Relaxed structures: F-43m CdS(110) on Pm-3m RbGeI3(110)

2 cells of CdS(110) on 1 of RbGeI3(110), with [001] along [001]; the film is strained by −0.6% and −0.6% in the plane and +0.6% along its normal. The learned potential PET-MAD placed the film on the substrate, for up to three pairs of terminations. DFT then relaxed up to 6 Å on each side of the interface, with the rest of the substrate held and the rest of the film rigid, and the same atoms of each slab alone.

The interface (22 Cd, 6 Ge, 18 I, 6 Rb and 22 S atoms), relaxed in r2SCAN+rVV10:
74
Lattice="5.8259 0 0 0 8.2391 0 0 0 60.48" pbc="T T F"
I 2.936 2.89 6.825
Ge 2.961 0.575 8.237
I 5.797 0.082 8.277
Rb 0.007 4.063 8.91
I 2.908 5.958 10.386
I 2.92 1.713 10.766
Rb 0 0 12.613
I 0 4.12 12.613
Ge 2.913 4.12 12.613
I 2.913 2.06 14.673
I 2.913 6.179 14.673
I 0 0 16.733
Ge 2.913 0 16.733
Rb 0 4.12 16.733
I 2.913 2.06 18.792
I 2.913 6.179 18.792
Rb 0 0 20.852
I 0 4.12 20.852
Ge 2.913 4.12 20.852
I 2.913 2.06 22.912
I 2.913 6.179 22.912
I 0 0 24.972
Ge 2.913 0 24.972
Rb 0 4.12 24.972
I 2.894 5.783 26.754
I 2.94 1.805 27.227
Rb 0.096 0.282 28.94
I 5.793 4.142 28.979
Ge 3.074 4.577 29.215
I 3.035 6.983 30.585
S 0.315 0.768 32.48
S 0.414 4.874 32.603
Cd 4.881 6.902 32.981
Cd 5.01 2.844 33.177
Cd 1.69 0.733 34.589
Cd 1.711 4.914 34.729
S 3.147 2.809 34.807
S 3.193 6.958 34.82
S 0.316 0.755 36.784
S 0.266 4.861 36.84
Cd 4.632 2.784 36.87
Cd 4.66 6.949 36.883
Cd 1.694 0.736 38.919
S 3.17 2.796 38.918
Cd 1.694 4.855 38.919
S 3.17 6.915 38.918
S 0.257 0.736 41.004
Cd 4.607 2.795 41.005
S 0.257 4.856 41.004
Cd 4.607 6.915 41.005
Cd 1.694 0.736 43.09
S 3.17 2.796 43.089
Cd 1.694 4.855 43.09
S 3.17 6.915 43.089
S 0.257 0.736 45.175
Cd 4.607 2.795 45.176
S 0.257 4.856 45.175
Cd 4.607 6.915 45.176
Cd 1.694 0.736 47.262
S 3.17 2.796 47.261
Cd 1.694 4.855 47.262
S 3.17 6.915 47.261
Cd 4.656 2.808 49.288
Cd 4.656 6.927 49.288
S 0.301 0.749 49.379
S 0.301 4.868 49.379
S 3.183 2.82 51.36
S 3.183 6.94 51.36
Cd 1.72 0.76 51.539
Cd 1.72 4.88 51.539
Cd 5.046 2.824 52.997
Cd 5.046 6.944 52.997
S 0.381 0.763 53.655
S 0.381 4.883 53.655

The strained slab of F-43m CdS(110) alone (22 Cd and 22 S atoms), relaxed in r2SCAN+rVV10:
44
Lattice="5.8259 0 0 0 8.2391 0 0 0 34.56" pbc="T T F"
S 0.382 0.764 6.715
S 0.382 4.883 6.715
Cd 5.046 2.824 7.372
Cd 5.047 6.944 7.372
Cd 1.72 0.76 8.831
Cd 1.72 4.88 8.831
S 3.184 2.82 9.009
S 3.184 6.94 9.01
S 0.301 0.749 10.992
S 0.301 4.868 10.992
Cd 4.657 2.808 11.081
Cd 4.657 6.927 11.081
Cd 1.694 0.736 13.109
S 3.17 2.796 13.108
Cd 1.694 4.855 13.109
S 3.17 6.915 13.108
S 0.257 0.736 15.194
Cd 4.607 2.795 15.195
S 0.257 4.856 15.194
Cd 4.607 6.915 15.195
Cd 1.694 0.736 17.281
S 3.17 2.796 17.279
Cd 1.694 4.855 17.281
S 3.17 6.915 17.279
S 0.257 0.736 19.365
Cd 4.607 2.795 19.366
S 0.257 4.856 19.365
Cd 4.607 6.915 19.366
Cd 1.694 0.736 21.452
S 3.17 2.796 21.451
Cd 1.694 4.855 21.452
S 3.17 6.915 21.451
Cd 4.656 2.808 23.478
Cd 4.656 6.927 23.478
S 0.301 0.749 23.569
S 0.301 4.868 23.569
S 3.183 2.82 25.55
S 3.183 6.94 25.55
Cd 1.72 0.76 25.729
Cd 1.72 4.88 25.729
Cd 5.046 2.824 27.187
Cd 5.046 6.944 27.187
S 0.381 0.763 27.845
S 0.381 4.883 27.845
